Relaxed structures: I4/mcm W5Si3(110) on Pbam Bi2Al4O9(010)

4 cells of W5Si3(110) on 3 of Bi2Al4O9(010), with [001] along [101]; the film is strained by +1.9% and −3.8% in the plane and +0.7% along its normal. The learned potential PET-MAD placed the film on the substrate, for up to three pairs of terminations. DFT then relaxed up to 6 Å on each side of the interface, with the rest of the substrate held and the rest of the film rigid, and the same atoms of each slab alone.

The interface (60 Al, 30 Bi, 135 O, 48 Si and 80 W atoms), relaxed in r2SCAN+rVV10:
353
Lattice="5.6766 7.6954 0 -11.3532 7.6954 0 0 0 50.4" pbc="T T F"
Bi -0.104 1.95 7.145
Bi -5.781 9.645 7.145
Bi -0.104 9.645 7.145
O -4.005 2.85 7.391
O 1.671 2.85 7.391
O -4.005 10.545 7.391
O -1.239 3.17 8.318
O -6.915 10.865 8.318
O -1.239 10.865 8.318
Al -2.858 2.616 8.676
Al -8.535 10.312 8.676
Al -2.858 10.312 8.676
O 0.07 0.734 8.902
O -5.607 8.429 8.902
O 0.07 8.429 8.902
O -8.466 8.524 8.964
O -2.789 8.524 8.964
O 2.887 8.524 8.964
Al -9.864 7.62 9.83
Al -7.089 7.638 9.838
Al -4.187 7.62 9.83
Al -1.412 7.638 9.838
Al 1.49 7.62 9.83
Al 4.265 7.638 9.838
O -3.326 3.442 10.146
O 2.351 3.442 10.146
O -3.326 11.138 10.146
O -8.489 6.432 10.207
O -2.812 6.432 10.207
O 2.864 6.432 10.207
O -5.65 6.534 10.291
O 0.027 6.534 10.291
O -5.65 14.229 10.291
Bi 0.128 2.687 11.033
Al -2.91 4.877 11.048
Al 2.767 4.877 11.048
Bi -5.549 10.382 11.033
Bi 0.128 10.382 11.033
Al -2.91 12.573 11.048
O -9.907 8.617 11.384
O -7.085 8.629 11.376
O -4.23 8.617 11.384
O -1.408 8.629 11.376
O 1.446 8.617 11.384
O 4.269 8.629 11.376
O -1.446 4.781 12.074
O -7.122 12.477 12.074
O -1.446 12.477 12.074
O -4.291 4.856 12.165
O 1.386 4.856 12.165
O -4.29 12.552 12.165
Bi -5.738 6.415 12.433
Bi -0.061 6.415 12.433
Bi -5.738 14.111 12.433
Al -8.485 8.847 12.46
Al -2.809 8.847 12.46
Al 2.868 8.847 12.46
O -2.846 2.782 13.086
O -8.523 10.477 13.086
O -2.846 10.477 13.086
O 0 2.746 13.22
O -5.677 10.442 13.22
O 0 10.442 13.22
Al -4.199 3.848 13.775
Al -1.477 3.848 13.775
Al 1.477 3.848 13.775
O -8.515 7.695 13.775
O -2.838 7.695 13.775
O 2.838 7.695 13.775
Al -7.154 11.543 13.775
Al -4.199 11.543 13.775
Al -1.477 11.543 13.775
O -5.677 4.949 14.329
O 0 4.949 14.329
O -5.677 12.645 14.329
O -2.838 4.905 14.48
O 2.838 4.905 14.48
O -2.838 12.601 14.48
Bi 0 1.285 15.112
Al -8.515 6.551 15.088
Al -2.838 6.551 15.088
Al 2.838 6.551 15.088
Bi -5.677 8.98 15.112
Bi 0 8.98 15.112
O -1.421 2.874 15.445
O 1.421 2.874 15.445
O -7.098 10.569 15.445
O -4.256 10.569 15.445
O -1.421 10.569 15.445
O 1.421 10.569 15.445
O -7.098 6.722 16.156
O -4.256 6.722 16.156
O -1.421 6.722 16.156
O 1.421 6.722 16.156
O 4.256 6.722 16.156
O -4.256 14.417 16.156
Al -2.838 2.703 16.512
Bi -5.677 5.132 16.488
Bi 0 5.132 16.488
Al -8.515 10.398 16.512
Al -2.838 10.398 16.512
Bi -5.677 12.828 16.488
O -8.515 8.753 17.12
O -2.838 8.753 17.12
O 2.838 8.753 17.12
O 0 1.102 17.271
O -5.677 8.797 17.271
O 0 8.797 17.271
O -2.838 3.848 17.825
O 2.838 3.848 17.825
Al -9.876 7.695 17.825
Al -7.154 7.695 17.825
Al -4.199 7.695 17.825
Al -1.477 7.695 17.825
Al 1.477 7.695 17.825
Al 4.199 7.695 17.825
O -2.838 11.543 17.825
O -5.677 6.594 18.38
O 0 6.594 18.38
O -5.677 14.289 18.38
O -8.515 6.638 18.531
O -2.838 6.638 18.531
O 2.838 6.638 18.531
Al -2.838 4.992 19.139
Al 2.838 4.992 19.139
Al -2.838 12.688 19.139
Bi 0 2.563 19.163
Bi -5.677 10.259 19.163
Bi 0 10.259 19.163
O -1.421 0.974 19.495
O -9.932 8.669 19.495
O -7.098 8.669 19.495
O -4.256 8.669 19.495
O -1.421 8.669 19.495
O 1.421 8.669 19.495
O -7.098 4.821 20.206
O -4.256 4.821 20.206
O -1.421 4.821 20.206
O 1.421 4.821 20.206
O -7.098 12.517 20.206
O -4.256 12.517 20.206
Bi -5.677 6.411 20.539
Bi 0 6.411 20.539
Bi -5.677 14.106 20.539
Al -8.515 8.84 20.563
Al -2.838 8.84 20.563
Al 2.838 8.84 20.563
O -2.838 2.79 21.17
O -8.515 10.486 21.17
O -2.838 10.486 21.17
O 0 2.746 21.322
O -5.677 10.442 21.322
O 0 10.442 21.322
Al -4.199 3.848 21.876
Al -1.477 3.848 21.876
Al 1.477 3.848 21.876
O -8.515 7.695 21.876
O -2.838 7.695 21.876
O 2.838 7.695 21.876
Al -7.154 11.543 21.876
Al -4.199 11.543 21.876
Al -1.477 11.543 21.876
O -0.009 4.944 22.431
O -5.677 12.632 22.441
O -5.676 4.937 22.481
O -2.831 4.912 22.584
O 2.839 4.893 22.577
O -2.839 12.598 22.573
Al -8.539 6.541 23.166
Al 2.818 6.535 23.163
Al -2.832 6.552 23.187
Bi -5.634 8.951 23.152
Bi 0.053 1.299 23.294
Bi -0.03 9.052 23.344
O -7.114 10.398 23.389
O -4.245 10.519 23.504
O -1.418 2.874 23.562
O 1.446 2.946 23.637
O -4.238 2.941 23.656
O -1.454 10.66 23.676
O -9.916 6.832 24.226
O 4.247 6.791 24.173
O -7.14 6.676 24.282
O -4.237 6.69 24.292
O 1.395 6.721 24.252
O -1.467 6.82 24.3
Bi -0.124 4.99 24.606
Bi -5.698 5.06 24.613
Al -8.392 10.424 24.587
Al -2.775 2.807 24.725
Al -2.951 10.53 24.718
Bi -5.634 12.752 24.686
O -5.704 8.811 25.331
O -0.02 1.158 25.458
O -0.016 8.825 25.485
O -8.536 8.89 25.455
O -2.866 8.927 25.491
O 2.825 8.896 25.483
O -7.685 11.739 25.518
O -2.458 4.15 25.82
Al -7.171 7.709 25.806
Al -4.257 7.734 25.814
Al 1.427 7.694 25.795
Al 4.252 7.667 25.754
O -3.368 11.855 25.786
Al -9.966 7.674 25.851
Al -1.477 7.728 25.897
O -5.733 14.333 26.486
O 1.198 4.332 26.585
O 2.814 6.73 26.56
O -5.711 6.837 26.619
Al 2.862 4.941 26.698
O -8.568 6.833 26.758
O -2.882 6.85 26.753
O 0.003 6.816 26.764
Al -2.859 5.128 27.21
Al -3.063 12.798 27.237
O -1.525 12.245 27.834
O -4.308 4.58 27.967
Bi 0.592 5.375 28.3
O 3.062 4.914 28.443
Bi -5.813 5.835 28.523
O -1.699 5.107 28.642
O -4.2 12.694 28.645
Bi 4.024 6.727 29.079
Si -4.345 12.868 30.24
Si -1.726 5.242 30.323
Si -2.984 3.199 30.521
Si -8.596 7.153 30.508
Si -0.235 7.241 30.488
Si -7.248 9.058 30.48
Si 1.256 9.077 30.476
Si -5.904 10.966 30.491
Si 1.974 4.263 31.514
W 2.315 6.953 31.543
Si -2.276 10.029 31.465
W -0.585 3.109 31.578
Si -5.11 6.197 31.556
W -2.595 7.364 31.602
Si 4.858 8.176 31.578
W -4.815 8.851 31.604
W -9.687 9.307 31.613
W 0.233 11.2 31.635
W -1.963 12.708 31.614
W -6.753 13.128 31.551
W -3.176 4.842 32.495
W 0.002 5.595 32.454
W -7.424 10.607 32.548
W -4.228 11.364 32.452
W -4.567 14.456 32.467
W -7.075 7.531 32.555
W -0.316 8.706 32.56
W 2.826 9.422 32.574
W -0.177 1.379 33.938
W 1.288 3.276 33.929
Si -1.347 3.668 33.903
W -5.82 5.216 33.935
W 2.677 5.21 33.936
Si -1.793 6.76 33.908
W 4.108 7.133 33.931
Si 1.465 7.453 33.895
Si -8.912 8.673 33.921
W -2.972 9.061 33.916
Si -5.596 9.449 33.916
Si 1.054 10.642 33.935
W -1.586 10.993 33.931
Si -6.044 12.547 33.893
Si -2.789 13.273 33.914
W -4.431 7.156 33.953
W -3.121 4.824 35.262
W -0.034 5.602 35.257
W -7.132 7.528 35.272
W -0.279 8.66 35.274
W 2.811 9.455 35.277
W -7.372 10.59 35.271
W -4.285 11.382 35.253
W -4.549 14.434 35.256
Si 1.97 4.251 36.221
Si -5.126 6.175 36.221
Si 4.808 8.099 36.221
Si -2.287 10.023 36.221
W -0.583 3.099 36.321
W 2.255 6.946 36.321
W -2.567 7.329 36.319
W -4.841 8.87 36.321
W -9.663 9.252 36.319
W 0.271 11.176 36.319
W -2.002 12.718 36.321
W -6.824 13.1 36.319
Si -2.995 3.29 37.33
Si -1.576 5.214 37.339
Si -8.672 7.138 37.339
Si -0.156 7.137 37.33
Si -7.252 9.061 37.33
Si 1.262 9.061 37.339
Si -5.834 10.985 37.339
Si -4.414 12.909 37.33
W 0.836 5.024 38.346
W -3.987 5.404 38.349
W -6.26 6.948 38.346
W 3.675 8.872 38.346
W -1.148 9.251 38.349
W -3.421 10.796 38.346
W -8.244 11.175 38.349
W -5.406 15.023 38.349
Si 0.553 2.327 38.43
Si 3.391 6.174 38.43
Si -3.705 8.098 38.43
Si -0.866 11.946 38.43
W -1.43 3.686 39.391
W -1.719 6.742 39.39
W 1.408 7.533 39.391
W -8.815 8.666 39.39
W -5.688 9.457 39.391
W 1.119 10.59 39.39
W -5.977 12.514 39.39
W -2.849 13.305 39.391
W -0.145 1.364 40.726
W 1.247 3.291 40.729
Si -3.209 4.803 40.729
W -5.849 5.214 40.729
W 2.693 5.212 40.726
Si 0.055 5.619 40.726
W -4.403 7.136 40.726
W 4.085 7.138 40.729
Si -7.041 7.543 40.726
Si -0.37 8.65 40.729
W -3.01 9.062 40.729
Si 2.893 9.467 40.726
Si -7.466 10.574 40.729
W -1.565 10.983 40.726
Si -4.203 11.39 40.726
Si -4.628 14.422 40.729
W -1.34 3.675 42.101
W -1.811 6.756 42.101
W 1.498 7.523 42.101
W -8.907 8.68 42.101
W -5.598 9.447 42.101
W 1.027 10.604 42.101
W -6.069 12.527 42.101
W -2.76 13.294 42.101
W 0.931 4.997 42.953
W -4.095 5.435 42.951
W -6.165 6.921 42.953
W 3.769 8.845 42.953
W -1.256 9.283 42.951
W -3.327 10.769 42.953
W -8.352 11.207 42.951
W -5.514 15.054 42.951
Si 0.55 2.325 43.205
Si 3.389 6.173 43.205
Si -3.707 8.097 43.205
Si -0.869 11.944 43.205

The strained slab of I4/mcm W5Si3(110) alone (48 Si and 80 W atoms), relaxed in r2SCAN+rVV10:
128
Lattice="5.6766 7.6954 0 -11.3532 7.6954 0 0 0 25.92" pbc="T T F"
Si -3.068 3.235 6.63
Si -1.648 5.159 6.631
Si -8.743 7.082 6.631
Si -0.229 7.082 6.63
Si -7.325 9.007 6.63
Si 1.191 9.006 6.631
Si -5.905 10.93 6.632
Si -4.487 12.854 6.63
Si 1.899 4.197 7.623
Si -5.196 6.12 7.623
Si 4.738 8.044 7.623
Si -2.358 9.968 7.623
W -0.647 3.023 7.746
W 2.191 6.871 7.746
W -2.649 7.293 7.745
W -4.905 8.795 7.746
W -9.745 9.217 7.745
W 0.189 11.141 7.745
W -2.067 12.643 7.746
W -6.907 13.065 7.745
W -3.232 4.785 8.69
W -0.065 5.532 8.69
W -7.161 7.456 8.69
W -0.393 8.632 8.69
W 2.774 9.38 8.69
W -7.489 10.556 8.69
W -4.322 11.303 8.69
W -4.651 14.404 8.69
W -0.246 1.314 10.066
W 1.207 3.23 10.065
Si -1.424 3.594 10.062
W -5.889 5.154 10.065
W 2.593 5.162 10.066
Si -1.872 6.722 10.062
W -4.503 7.086 10.066
W 4.045 7.078 10.065
Si 1.415 7.441 10.062
Si -8.968 8.646 10.062
W -3.051 9.002 10.065
Si -5.681 9.365 10.062
Si 0.966 10.57 10.062
W -1.665 10.934 10.066
Si -6.13 12.494 10.062
Si -2.843 13.213 10.062
W -3.189 4.763 11.409
W -0.106 5.554 11.408
W -7.202 7.478 11.408
W -0.351 8.611 11.409
W 2.732 9.402 11.408
W -7.447 10.535 11.409
W -4.364 11.325 11.408
W -4.609 14.382 11.409
Si 1.899 4.196 12.363
Si -5.197 6.12 12.363
Si 4.737 8.044 12.363
Si -2.359 9.968 12.363
W -0.655 3.043 12.463
W 2.184 6.891 12.463
W -2.638 7.273 12.461
W -4.912 8.815 12.463
W -9.734 9.197 12.461
W 0.2 11.121 12.461
W -2.074 12.663 12.463
W -6.896 13.045 12.461
Si -3.066 3.234 13.472
Si -1.648 5.158 13.481
Si -8.744 7.082 13.481
Si -0.228 7.082 13.472
Si -7.324 9.006 13.472
Si 1.19 9.006 13.481
Si -5.905 10.93 13.481
Si -4.486 12.854 13.472
W 0.764 4.969 14.488
W -4.058 5.348 14.491
W -6.331 6.893 14.488
W 3.603 8.817 14.488
W -1.22 9.196 14.491
W -3.493 10.741 14.488
W -8.316 11.12 14.491
W -5.478 14.968 14.491
Si 0.481 2.271 14.572
Si 3.32 6.119 14.572
Si -3.776 8.043 14.572
Si -0.938 11.891 14.572
W -1.502 3.63 15.533
W -1.791 6.687 15.532
W 1.336 7.478 15.533
W -8.887 8.611 15.532
W -5.759 9.402 15.533
W 1.047 10.535 15.532
W -6.049 12.459 15.532
W -2.921 13.249 15.533
W -0.217 1.309 16.868
W 1.176 3.235 16.871
Si -3.28 4.747 16.871
W -5.92 5.159 16.871
W 2.621 5.156 16.868
Si -0.017 5.564 16.868
W -4.475 7.08 16.868
W 4.014 7.083 16.871
Si -7.113 7.487 16.868
Si -0.442 8.595 16.871
W -3.082 9.007 16.871
Si 2.822 9.411 16.868
Si -7.538 10.519 16.871
W -1.636 10.928 16.868
Si -4.274 11.335 16.868
Si -4.699 14.367 16.871
W -1.412 3.62 18.243
W -1.883 6.701 18.243
W 1.426 7.468 18.243
W -8.978 8.624 18.243
W -5.669 9.392 18.243
W 0.956 10.548 18.243
W -6.14 12.472 18.243
W -2.831 13.239 18.243
W 0.859 4.942 19.095
W -4.166 5.38 19.093
W -6.237 6.866 19.095
W 3.697 8.79 19.095
W -1.328 9.227 19.093
W -3.398 10.713 19.095
W -8.424 11.151 19.093
W -5.586 14.999 19.093
Si 0.479 2.27 19.347
Si 3.317 6.117 19.347
Si -3.779 8.041 19.347
Si -0.941 11.889 19.347
